Relaxed structures: P-1 In4Sn3O12(001) on C2/c Y2SiO5(11-1)

2 cells of In4Sn3O12(001) on 1 of Y2SiO5(11-1), with [110] along [1-10]; the film is strained by +0.7% and −1.4% in the plane and +0.4% along its normal. The learned potential PET-MAD placed the film on the substrate, for up to three pairs of terminations. DFT then relaxed up to 6 Å on each side of the interface, with the rest of the substrate held and the rest of the film rigid, and the same atoms of each slab alone.

The strained slab of P-1 In4Sn3O12(001) alone (32 In, 96 O and 24 Sn atoms), relaxed in r2SCAN+rVV10:
152
Lattice="7.9476 0 0 -0.1044 9.5448 0 0 0 38.4" pbc="T T F"
O 4.772 0.503 7.475
O 0.746 5.275 7.475
O 5.911 4.306 7.735
O 1.885 9.078 7.735
In 5.212 2.376 7.857
In 1.185 7.149 7.857
O 3.36 3.704 8.286
O 7.282 8.477 8.286
Sn 0.55 0.585 8.66
Sn 4.472 5.358 8.66
O 7.349 2.199 8.79
O 3.323 6.971 8.789
In 7.68 4.525 9.082
In 3.655 9.298 9.082
O 2.145 1.286 9.684
O 6.067 6.059 9.684
O 4.734 2.033 9.947
O 0.708 6.806 9.947
Sn 3.001 3.037 10.189
Sn 6.922 7.809 10.189
O 1.295 4.044 10.552
O 5.217 8.817 10.552
O 7.904 0.117 10.65
O 3.878 4.89 10.65
In 6.503 1.773 10.959
In 2.476 6.545 10.958
O 6.8 3.894 11.18
O 2.774 8.666 11.18
In 1.576 0.54 12.016
In 5.498 5.313 12.016
O 2.732 2.396 12.131
O 6.654 7.168 12.131
Sn 0.565 3.93 12.493
Sn 4.486 8.703 12.493
O 5.366 1.115 12.629
O 0.039 1.969 12.649
O 1.34 5.887 12.629
O 3.96 6.741 12.649
O 4.452 4.147 13.607
O 0.426 8.919 13.607
O 3.148 0.232 13.657
O 7.07 5.004 13.657
Sn 3.94 2.191 13.759
Sn 7.861 6.963 13.759
O 1.695 3.799 14.217
O 5.617 8.572 14.217
In 6.988 0.804 14.266
In 2.962 5.577 14.266
O 5.677 2.241 15.039
O 1.651 7.013 15.039
In 5.931 4.437 15.357
In 1.905 9.21 15.357
O 0.582 1.26 15.627
O 4.503 6.032 15.627
O 3.159 2.054 15.692
O 7.081 6.826 15.692
Sn 1.424 3.052 16.134
Sn 5.345 7.824 16.134
O 7.701 4.18 16.518
O 3.675 8.953 16.518
O 6.388 0.026 16.757
O 2.362 4.798 16.757
In 4.862 1.588 16.953
In 0.836 6.361 16.953
O 5.085 3.802 17.281
O 1.059 8.574 17.281
O 1.115 2.247 18.019
O 5.036 7.019 18.019
Sn 7.918 0.472 18.081
Sn 3.892 5.245 18.081
In 6.979 3.876 18.565
In 2.954 8.648 18.565
O 3.913 1.095 18.747
O 6.461 1.849 18.749
O 7.835 5.868 18.747
O 2.435 6.621 18.749
O 1.461 0.207 19.637
O 2.83 4.226 19.639
O 5.383 4.979 19.637
O 6.752 8.999 19.639
In 2.317 2.199 19.823
In 6.239 6.971 19.823
Sn 5.4 0.83 20.306
Sn 1.374 5.602 20.306
O 0.236 3.823 20.369
O 4.158 8.595 20.369
O 4.212 2.276 21.111
O 0.186 7.048 21.111
In 4.436 4.487 21.43
In 0.409 9.259 21.43
O 6.929 1.274 21.632
O 2.903 6.047 21.632
O 1.599 1.897 21.873
O 5.52 6.669 21.873
Sn 7.873 3.021 22.255
Sn 3.847 7.793 22.255
O 6.132 4.013 22.697
O 2.106 8.786 22.697
O 4.796 0.039 22.764
O 0.77 4.812 22.764
In 3.369 1.634 23.033
In 7.291 6.407 23.033
O 3.624 3.83 23.345
O 7.546 8.602 23.345
In 6.339 0.493 24.122
In 2.313 5.266 24.122
O 7.602 2.272 24.171
O 3.576 7.045 24.171
Sn 5.356 3.882 24.631
Sn 1.331 8.655 24.631
O 2.231 1.067 24.736
O 6.153 5.839 24.736
O 4.849 1.924 24.781
O 0.823 6.697 24.781
O 1.307 4.096 25.728
O 5.229 8.869 25.728
O 0.003 0.181 25.778
O 3.925 4.954 25.778
Sn 0.781 2.137 25.898
Sn 4.702 6.909 25.898
O 6.566 3.677 26.266
O 2.54 8.45 26.266
In 3.802 0.758 26.367
In 7.724 5.53 26.367
O 2.496 2.172 27.212
O 6.418 6.944 27.212
In 2.784 4.289 27.433
In 6.705 9.062 27.433
O 5.414 1.171 27.744
O 1.388 5.944 27.744
O 0.053 2.032 27.851
O 3.974 6.805 27.851
Sn 6.286 3.031 28.202
Sn 2.26 7.804 28.202
O 4.556 4.049 28.455
O 0.53 8.821 28.455
O 3.213 0.013 28.721
O 7.135 4.785 28.721
In 1.606 1.531 29.312
In 5.527 6.304 29.312
O 1.943 3.861 29.596
O 5.865 8.633 29.596
Sn 4.814 0.701 29.745
Sn 0.788 5.473 29.745
O 5.925 2.36 30.114
O 1.899 7.133 30.114
In 4.063 3.689 30.537
In 0.037 8.461 30.537
O 3.372 1.757 30.672
O 7.294 6.529 30.672
O 0.597 0.786 30.936
O 4.518 5.559 30.936

The interface (32 In, 176 O, 16 Si, 24 Sn and 32 Y atoms), relaxed in r2SCAN+rVV10:
280
Lattice="7.9476 0 0 -0.1044 9.5448 0 0 0 60.48" pbc="T T F"
O 3.548 8.671 7.028
O 0.922 3.661 7.201
Y 4.084 6.621 7.348
O 2.619 1.518 7.804
O 5.452 4.922 7.821
Y 1.409 8.827 7.892
Si 1.235 2.329 8.049
O 0.156 1.09 8.127
O 2.191 6.558 8.232
Y 4.394 0.55 8.605
Y 0.463 5.214 8.662
O 7.532 7.509 8.662
O 5.329 2.5 9.172
Si 5.303 4.134 9.225
O 4.872 7.447 9.177
O 1.173 2.959 9.593
Si 6.354 7.928 9.713
O 2.545 8.983 9.726
O 6.093 9.52 9.937
O 6.704 4.426 10.081
O 3.997 4.655 10.068
Y 7.222 1.972 10.488
Y 3.17 6.748 10.585
O 1.357 5.557 10.746
Si 2.288 0.057 11.21
O 6.557 7.28 11.19
Y 2.388 3.555 11.328
O 0.717 0.311 11.377
O 3.171 1.407 11.377
Y 7.481 5.396 11.996
O 2.825 8.429 12.137
O 0.404 3.325 12.261
O 6.283 1.477 12.496
O 3.729 5.921 12.659
Y 7.011 8.903 12.739
O 3.505 3.375 13.343
O 5.938 4.474 13.347
Y 4.277 1.236 13.373
O 0.182 7.056 13.454
Si 4.364 4.738 13.586
O 5.174 8.804 13.95
Y 7.342 2.803 14.142
Y 3.345 7.6 14.198
O 2.602 0.195 14.505
O 7.853 0.328 14.666
O 0.321 4.816 14.854
Si 0.208 6.441 14.962
O 4.047 5.287 15.103
O 5.449 1.877 15.221
Si 1.341 0.723 15.362
O 1.228 2.347 15.469
O 1.644 6.836 15.657
O 6.895 6.968 15.819
Y 6.048 9.109 16.126
Y 2.155 4.36 16.182
O 4.218 7.904 16.373
Si 5.132 2.426 16.737
O 1.367 0.107 16.87
O 3.558 2.689 16.976
O 5.992 3.788 16.98
Y 5.219 5.928 16.95
Y 2.381 7.805 17.585
O 5.768 1.242 17.664
O 3.214 5.686 17.827
O 1.163 3.862 18.087
Y 1.995 1.744 18.33
O 6.556 8.306 18.25
O 6.333 5.761 18.934
O 0.818 6.859 18.938
Y 7.105 3.621 18.964
O 3.01 9.441 19.045
Si 7.192 7.123 19.177
O 0.159 1.645 19.541
Y 2.222 5.189 19.733
Y 6.276 0.44 19.789
O 5.43 2.58 20.096
O 2.732 2.713 20.257
O 3.148 7.202 20.445
Si 3.036 8.826 20.553
O 6.875 7.672 20.694
O 0.329 4.262 20.812
Si 4.168 3.108 20.953
O 4.056 4.732 21.06
O 4.472 9.221 21.248
O 1.775 9.353 21.41
Y 1.032 1.949 21.717
Y 4.982 6.745 21.773
O 7.15 0.744 21.964
Si 0.012 4.811 22.328
O 4.194 2.493 22.461
Y 0.099 8.313 22.541
O 6.386 5.075 22.567
O 0.871 6.173 22.571
Y 5.313 0.645 23.176
O 0.648 3.628 23.255
O 6.041 8.072 23.418
O 3.921 6.257 23.615
Y 4.815 4.156 23.833
O 1.516 1.097 23.878
Y 1.973 5.943 24.544
O 1.232 8.092 24.547
O 3.649 9.258 24.551
O 5.761 2.281 24.739
Si 2.071 9.461 24.797
O 3.043 3.959 25.11
Y 1.23 2.773 25.417
Y 5.041 7.6 25.378
O 5.621 5.286 25.558
O 0.386 4.91 25.868
O 6.231 0.041 26.059
Si 6.01 1.654 26.22
O 1.831 0.426 26.336
O 3.189 6.403 26.358
Si 6.952 5.494 26.506
O 6.954 7.117 26.681
O 7.469 2.124 26.784
Y 4.035 4.253 27.133
O 4.807 2.072 27.247
Y -0.071 9.044 27.36
O 2.206 3.073 27.606
O 3.897 8.485 27.632
O 6.528 4.63 27.79
Si 3.09 7.115 27.821
Y 3.092 0.88 28.285
O 1.514 7.332 28.266
Y 0.252 3.382 28.599
O 3.783 5.924 28.746
O 0.746 1.07 28.931
O 4.668 0.617 29.956
O 0.879 5.02 30.045
O 6.272 3.901 30.178
O 2.272 8.813 30.248
Sn 1.392 6.94 30.354
In 4.588 5.328 30.634
O 7.586 8.116 30.6
Sn 5.411 2.227 30.711
O 3.659 3.385 30.74
In 0.714 0.457 30.934
O 3.217 6.69 31.423
O 7.302 1.932 31.508
In 3.677 9.103 31.743
In 7.698 4.475 31.799
O 6.097 5.922 31.932
O 2.245 1.114 32.221
O 0.758 6.52 32.369
O 4.814 1.791 32.587
Sn 7.004 7.606 32.566
Sn 3.094 2.884 32.704
O 5.375 8.73 32.885
O 1.437 3.963 32.969
O 0.039 9.33 33.229
O 4.056 4.611 33.29
In 2.575 6.204 33.439
In 6.672 1.454 33.531
O 6.821 3.699 33.687
O 2.81 8.399 33.701
Sn 1.702 0.272 34.533
O 6.655 6.836 34.472
O 2.72 2.117 34.587
Sn 5.581 5.046 34.587
In 0.754 3.689 35.027
In 4.675 8.441 35.003
O 5.613 0.87 35.233
O 0.188 1.651 35.204
O 1.581 5.676 35.218
O 4.117 6.431 35.247
O 4.521 4.018 36.104
O 7.074 4.771 36.103
O 0.495 8.791 36.104
O 3.048 9.544 36.103
In 4.008 1.991 36.289
In -0.018 6.763 36.289
Sn 7.09 0.622 36.772
O 1.927 3.615 36.835
Sn 3.064 5.394 36.772
O 5.849 8.387 36.835
O 5.903 2.068 37.576
O 1.877 6.84 37.576
In 6.126 4.279 37.896
In 2.1 9.052 37.896
O 0.672 1.066 38.097
O 4.594 5.839 38.097
O 3.29 1.689 38.338
O 7.211 6.461 38.338
Sn 1.617 2.813 38.72
Sn 5.538 7.585 38.72
O 7.823 3.805 39.162
O 2.461 4.604 39.229
O 3.797 8.578 39.162
O 6.383 9.376 39.229
In 5.06 1.427 39.499
In 1.034 6.199 39.499
O 5.315 3.622 39.81
O 1.289 8.395 39.81
In 0.083 0.286 40.588
O 1.346 2.064 40.637
In 4.004 5.058 40.588
O 5.267 6.837 40.637
Sn 7.047 3.675 41.096
Sn 3.021 8.447 41.096
O 3.922 0.859 41.202
O 6.54 1.716 41.246
O 7.843 5.631 41.202
O 2.514 6.489 41.246
O 2.998 3.889 42.194
O 5.615 4.746 42.244
O 6.92 8.661 42.194
O 1.589 9.518 42.244
Sn 2.486 1.933 42.345
Sn 6.407 6.705 42.345
O 0.241 3.541 42.804
O 4.163 8.314 42.804
In 5.534 0.546 42.853
In 1.508 5.319 42.853
O 4.223 1.983 43.625
O 0.197 6.755 43.625
In 4.476 4.179 43.944
In 0.451 8.952 43.944
O 7.075 1.001 44.214
O 3.049 5.774 44.214
O 1.705 1.796 44.278
O 5.627 6.568 44.278
Sn -0.031 2.793 44.721
Sn 3.891 7.566 44.721
O 6.247 3.922 45.105
O 2.221 8.694 45.105
O 0.908 4.54 45.344
O 4.829 9.312 45.344
In 3.408 1.33 45.54
In 7.329 6.103 45.54
O 3.631 3.543 45.868
O 7.552 8.316 45.868
O 7.608 1.989 46.605
O 3.582 6.761 46.605
Sn 6.464 0.214 46.667
Sn 2.438 4.987 46.667
In 5.525 3.618 47.151
In 1.499 8.39 47.151
O 2.459 0.837 47.333
O 5.006 1.59 47.336
O 6.381 5.61 47.333
O 0.981 6.363 47.336
O 1.376 3.968 48.225
O 3.929 4.721 48.224
O 5.298 8.741 48.225
O -0.097 9.493 48.224
In 0.836 1.926 48.444
In 4.757 6.698 48.444
Sn 3.913 0.579 48.887
O 6.805 3.507 48.885
Sn 7.835 5.351 48.887
O 2.779 8.28 48.885
O 2.695 1.962 49.746
O 6.616 6.734 49.746
In 2.895 4.113 49.938
In 6.817 8.885 49.938
O 5.495 0.975 50.215
O 1.47 5.747 50.215
O 0.178 1.699 50.533
O 4.1 6.472 50.533
Sn 6.461 2.787 50.772
Sn 2.435 7.559 50.772
O 4.671 3.748 50.945
O 0.645 8.52 50.945
O 7.22 4.579 51.305
O 3.194 9.351 51.305
In 1.787 1.31 51.879
In 5.709 6.082 51.879
O 2.192 3.609 52.098
O 6.113 8.381 52.098
In 4.949 0.425 52.404
In 0.923 5.197 52.404
O 5.976 2.256 52.704
O 1.95 7.029 52.704
Sn 4.19 3.41 52.912
Sn 0.164 8.183 52.912
O 3.452 1.61 53.318
O 7.374 6.383 53.318
O 0.707 0.421 53.453
O 4.629 5.194 53.453

The strained slab of P-1 In4Sn3O12(001) alone (32 In, 96 O and 24 Sn atoms), relaxed in r2SCAN+rVV10:
152
Lattice="7.9476 0 0 -0.1044 9.5448 0 0 0 38.4" pbc="T T F"
O 4.875 0.423 7.482
O 0.849 5.196 7.482
O 6.058 3.996 7.61
O 2.031 8.769 7.61
Sn 5.316 2.204 8.021
Sn 1.29 6.977 8.021
O 3.531 3.35 8.222
O 7.453 8.122 8.222
In 0.63 0.41 8.524
In 4.552 5.182 8.524
O 7.313 1.998 8.834
O 3.287 6.77 8.834
In 7.712 4.3 9.055
In 3.686 9.072 9.055
O 2.277 1.036 9.623
O 6.198 5.808 9.623
O 4.836 1.871 9.985
O 0.81 6.644 9.985
Sn 3.042 2.825 10.148
Sn 6.963 7.598 10.148
O 1.382 3.915 10.391
O 5.304 8.688 10.391
O 4.014 4.632 10.709
O -0.012 9.405 10.709
In 6.615 1.498 10.985
In 2.589 6.27 10.985
O 6.81 3.653 11.171
O 2.784 8.425 11.171
Sn 1.675 0.265 12.031
O 2.706 2.101 12.035
Sn 5.597 5.038 12.031
O 6.627 6.874 12.035
In 0.728 3.686 12.479
In 4.649 8.459 12.479
O 5.593 0.885 12.706
O 0.179 1.65 12.698
O 1.566 5.657 12.706
O 4.101 6.422 12.698
O 3.136 -0.001 13.579
O 4.506 4.019 13.581
O 7.058 4.772 13.579
O 0.48 8.791 13.581
In 3.993 1.991 13.766
In -0.033 6.764 13.766
Sn 7.075 0.622 14.249
Sn 3.049 5.394 14.249
O 1.912 3.615 14.312
O 5.833 8.388 14.312
O 5.887 2.068 15.053
O 1.861 6.841 15.053
In 6.111 4.279 15.373
In 2.085 9.052 15.373
O 0.657 1.067 15.574
O 4.579 5.839 15.574
O 3.274 1.689 15.815
O 7.196 6.461 15.815
Sn 1.601 2.813 16.197
Sn 5.523 7.586 16.197
O 7.807 3.806 16.639
O 3.781 8.578 16.639
O 2.446 4.604 16.706
O 6.367 9.377 16.706
In 5.045 1.427 16.976
In 1.018 6.199 16.976
O 5.3 3.623 17.287
O 1.274 8.395 17.287
In 0.067 0.286 18.064
O 1.33 2.065 18.113
In 3.989 5.058 18.064
O 5.252 6.837 18.113
Sn 7.032 3.675 18.573
Sn 3.006 8.447 18.573
O 3.906 0.859 18.679
O 6.524 1.717 18.723
O 7.828 5.631 18.679
O 2.498 6.489 18.723
O 2.983 3.889 19.67
O 5.6 4.746 19.721
O 6.904 8.661 19.67
O 1.574 9.518 19.721
Sn 2.47 1.933 19.822
Sn 6.392 6.705 19.822
In 5.518 0.547 20.329
O 0.226 3.541 20.281
In 1.492 5.319 20.329
O 4.147 8.314 20.281
O 4.207 1.983 21.102
O 0.181 6.755 21.102
In 4.461 4.18 21.421
In 0.435 8.952 21.421
O 7.06 1.002 21.691
O 3.034 5.774 21.691
O 1.69 1.796 21.755
O 5.611 6.569 21.755
Sn 7.902 2.794 22.198
Sn 3.876 7.566 22.198
O 6.231 3.922 22.582
O 2.205 8.695 22.582
O 0.892 4.54 22.82
O 4.814 9.313 22.82
In 3.392 1.33 23.017
In 7.314 6.103 23.017
O 3.615 3.544 23.344
O 7.537 8.316 23.344
Sn 6.448 0.215 24.144
O 7.593 1.989 24.082
Sn 2.422 4.987 24.144
O 3.567 6.762 24.082
In 5.51 3.618 24.628
In 1.484 8.391 24.628
O 2.444 0.838 24.81
O 4.991 1.591 24.813
O 6.365 5.61 24.81
O 0.965 6.363 24.813
O 1.361 3.969 25.702
O 3.913 4.721 25.701
O 5.282 8.741 25.702
O 7.835 9.494 25.701
In 0.82 1.926 25.92
In 4.742 6.699 25.92
Sn 3.898 0.579 26.363
O 6.79 3.507 26.361
Sn 7.819 5.351 26.363
O 2.764 8.28 26.361
O 2.679 1.962 27.222
O 6.601 6.735 27.222
In 2.879 4.113 27.415
In 6.801 8.886 27.415
O 5.48 0.975 27.692
O 1.454 5.747 27.692
O 0.163 1.7 28.01
O 4.084 6.472 28.01
Sn 6.446 2.787 28.249
Sn 2.42 7.56 28.249
O 4.655 3.748 28.422
O 0.629 8.521 28.422
O 7.205 4.579 28.782
O 3.179 9.352 28.782
In 1.772 1.31 29.355
In 5.693 6.082 29.355
O 2.176 3.609 29.575
O 6.098 8.382 29.575
In 4.934 0.425 29.881
In 0.908 5.197 29.881
O 5.961 2.257 30.181
O 1.935 7.029 30.181
Sn 4.174 3.411 30.389
Sn 0.148 8.183 30.389
O 3.437 1.611 30.795
O 7.359 6.383 30.795
O 0.692 0.422 30.93
O 4.613 5.194 30.93

The interface (32 In, 176 O, 16 Si, 24 Sn and 32 Y atoms), relaxed in r2SCAN+rVV10:
280
Lattice="7.9476 0 0 -0.1044 9.5448 0 0 0 60.48" pbc="T T F"
O 3.548 8.671 6.516
O 0.922 3.661 6.688
Y 4.084 6.621 6.835
O 2.619 1.518 7.291
O 5.452 4.922 7.309
Y 1.409 8.827 7.379
Si 1.235 2.329 7.537
O 0.156 1.09 7.615
O 2.191 6.558 7.719
Y 4.394 0.55 8.093
Y 0.463 5.214 8.15
O 7.532 7.509 8.15
O 5.329 2.5 8.659
Si 5.303 4.134 8.713
O 4.872 7.447 8.665
O 1.173 2.959 9.08
Si 6.354 7.928 9.201
O 2.545 8.983 9.213
O 6.093 9.52 9.425
O 6.704 4.426 9.569
O 3.997 4.655 9.556
Y 7.222 1.972 9.976
Y 3.17 6.748 10.073
O 1.357 5.557 10.234
Si 2.288 0.057 10.698
O 6.557 7.28 10.677
Y 2.388 3.555 10.816
O 0.717 0.311 10.865
O 3.171 1.407 10.864
Y 7.481 5.396 11.484
O 2.825 8.429 11.624
O 0.404 3.325 11.748
O 6.283 1.477 11.983
O 3.729 5.921 12.147
Y 7.011 8.903 12.226
O 3.505 3.375 12.831
O 5.938 4.474 12.835
Y 4.277 1.236 12.861
O 0.182 7.056 12.941
Si 4.364 4.738 13.073
O 5.174 8.804 13.437
Y 7.342 2.803 13.629
Y 3.345 7.6 13.685
O 2.602 0.195 13.992
O 7.853 0.328 14.154
O 0.321 4.816 14.342
Si 0.208 6.441 14.449
O 4.047 5.287 14.59
O 5.449 1.877 14.708
Si 1.341 0.723 14.849
O 1.228 2.347 14.957
O 1.644 6.836 15.145
O 6.895 6.968 15.306
Y 6.048 9.109 15.613
Y 2.155 4.36 15.669
O 4.218 7.904 15.861
Si 5.132 2.426 16.225
O 1.367 0.107 16.357
Y 5.219 5.928 16.438
O 3.558 2.689 16.464
O 5.992 3.788 16.468
Y 2.381 7.805 17.072
O 5.768 1.242 17.151
O 3.214 5.686 17.315
O 1.163 3.862 17.574
O 6.556 8.306 17.738
Y 1.995 1.744 17.817
O 6.333 5.761 18.422
O 0.818 6.859 18.426
Y 7.105 3.621 18.452
O 3.01 9.441 18.532
Si 7.192 7.123 18.664
O 0.159 1.645 19.028
Y 2.222 5.189 19.22
Y 6.276 0.44 19.276
O 5.43 2.58 19.583
O 2.732 2.713 19.745
O 3.148 7.202 19.933
Si 3.036 8.826 20.04
O 6.875 7.672 20.181
O 0.329 4.262 20.299
Si 4.168 3.108 20.44
O 4.056 4.732 20.548
O 4.472 9.221 20.736
O 1.775 9.353 20.897
Y 1.032 1.949 21.204
Y 4.982 6.745 21.26
O 7.15 0.744 21.452
Si 0.012 4.811 21.816
O 4.194 2.493 21.948
Y 0.099 8.313 22.029
O 6.386 5.075 22.055
O 0.871 6.173 22.059
Y 5.313 0.645 22.663
O 0.648 3.628 22.742
O 6.041 8.072 22.906
O 3.901 6.262 23.123
O 1.527 1.113 23.29
Y 4.797 4.166 23.327
O 3.646 9.246 24.021
Y 1.97 5.976 24.088
O 1.205 8.127 24.071
O 5.814 2.323 24.171
Si 2.074 9.495 24.218
O 3.028 3.976 24.647
Y 1.206 2.787 24.875
Y 5.072 7.599 24.882
O 5.601 5.28 25.069
O 6.308 0.053 25.377
O 0.361 4.884 25.385
Si 6.053 1.644 25.63
O 1.842 0.559 25.713
O 3.177 6.415 25.941
Si 6.921 5.434 26.037
O 7.481 2.128 26.249
O 6.976 7.052 26.247
O 4.822 2.037 26.637
Y 3.99 4.284 26.673
Y 0.018 8.975 26.764
O 4.26 8.464 27.036
O 2.194 3.053 27.209
O 6.448 4.55 27.305
Si 3.22 7.25 27.368
Y 3.17 0.779 27.488
O 1.801 7.97 27.659
Y 0.155 3.186 28.153
O 3.845 6.034 28.331
O 0.525 0.91 28.416
O 3.228 0.226 29.62
O 6.831 4.425 29.802
In 5.223 5.815 29.974
In 1.344 0.958 30.284
O 1.279 3.12 30.277
O 5.527 7.891 30.355
O 0.941 6.382 31.217
Sn 4.267 9.319 31.205
O 5.16 1.639 31.289
Sn 0.131 4.523 31.35
O 3.89 5.054 31.394
In 3.352 3.079 31.689
O 0.157 0.18 31.764
In 7.227 7.734 31.763
O 2.62 1.179 32.044
O 6.433 5.812 32.082
O 3.024 8.257 32.556
O 1.69 4.198 32.744
In 2.507 6.207 32.732
O 5.639 8.949 32.797
In 6.576 1.403 32.887
O 7.082 3.444 32.893
Sn 1.695 0.027 33.459
O 4.36 3.221 33.549
Sn 5.628 4.803 33.626
O 0.462 7.854 33.554
O 4.343 6.272 34.142
O 0.488 1.465 34.204
In 4.666 8.459 34.548
In 0.764 3.722 34.553
O 3.249 0.472 34.751
O 7.159 5.293 34.863
O 5.843 1.189 34.965
O 1.829 5.9 34.953
Sn 4.161 2.245 35.364
Sn 0.185 7.026 35.397
O 2.434 3.251 35.811
O 6.356 8.023 35.811
O 5.02 4.049 35.877
O 0.994 8.822 35.877
In 7.619 0.872 36.147
In 3.593 5.644 36.147
O 7.875 3.067 36.459
O 3.849 7.84 36.459
In 6.563 4.503 37.236
In 2.538 9.276 37.236
O 3.905 1.51 37.285
O 7.827 6.282 37.285
Sn 1.659 3.12 37.744
Sn 5.581 7.892 37.744
O 6.481 0.304 37.85
O 1.151 1.162 37.894
O 2.455 5.077 37.85
O 5.073 5.934 37.894
O 5.557 3.334 38.842
O 1.531 8.107 38.842
O 0.227 4.191 38.892
O 4.149 8.964 38.892
Sn 5.045 1.378 38.994
Sn 1.019 6.15 38.994
O 2.801 2.987 39.452
In 4.067 4.764 39.501
O 6.722 7.759 39.452
In 0.041 9.537 39.501
O 6.782 1.428 40.273
O 2.756 6.2 40.273
In 7.036 3.625 40.592
In 3.01 8.397 40.592
O 1.687 0.447 40.862
O 4.264 1.241 40.926
O 5.609 5.219 40.862
O 0.238 6.014 40.926
Sn 2.529 2.239 41.369
Sn 6.45 7.011 41.369
O 0.859 3.367 41.753
O 4.78 8.14 41.753
O 3.467 3.985 41.992
O 7.389 8.758 41.992
In 5.967 0.775 42.188
In 1.941 5.548 42.188
O 6.19 2.989 42.516
O 2.164 7.761 42.516
O 2.22 1.434 43.254
Sn 4.997 4.432 43.316
O 6.142 6.207 43.254
Sn 0.971 9.204 43.316
In 0.137 3.063 43.8
In 4.059 7.836 43.8
O 5.019 0.283 43.981
O 7.566 1.036 43.984
O 0.993 5.055 43.981
O 3.54 5.808 43.984
O 3.935 3.414 44.874
O 6.488 4.167 44.872
O 7.857 8.186 44.874
O 2.462 8.939 44.872
In 3.422 1.386 45.058
In 7.344 6.158 45.058
Sn 6.505 0.017 45.541
Sn 2.479 4.789 45.541
O 1.342 3.01 45.604
O 5.263 7.782 45.604
O 5.317 1.463 46.346
O 1.291 6.236 46.346
In 5.541 3.674 46.665
In 1.515 8.447 46.665
O 0.087 0.462 46.867
O 4.008 5.234 46.867
O 2.704 1.084 47.108
O 6.626 5.856 47.108
Sn 1.031 2.208 47.49
Sn 4.953 6.981 47.49
O 7.237 3.201 47.932
O 3.211 7.973 47.932
O 1.875 3.999 47.998
O 5.797 8.771 47.998
In 4.474 0.822 48.268
In 0.448 5.594 48.268
O 4.718 3.007 48.572
O 0.692 7.779 48.572
O 0.759 1.445 49.418
In 3.413 4.448 49.373
O 4.68 6.217 49.418
In 7.335 9.221 49.373
Sn 6.437 3.088 49.825
Sn 2.411 7.86 49.825
O 3.329 0.245 49.948
O 7.25 5.018 49.948
O 5.961 1.128 50.06
O 1.935 5.901 50.06
O 2.364 3.291 50.916
O 6.285 8.064 50.916
O 5.035 4.129 51.006
O 1.009 8.901 51.006
Sn 1.913 1.326 51.174
Sn 5.835 6.098 51.174
O 7.545 2.955 51.553
In 0.867 4.699 51.577
O 3.519 7.727 51.553
In 4.789 9.471 51.577
O 3.626 1.403 52.35
O 7.548 6.176 52.35
In 4.021 3.468 52.741
In -0.005 8.24 52.741
O 0.922 1.14 53.028
O 4.843 5.912 53.028
Sn 7.056 1.88 53.19
O 2.349 4.763 53.157
Sn 3.03 6.653 53.19
O 6.27 9.535 53.157
O 5.669 2.969 53.948
O 1.643 7.741 53.948
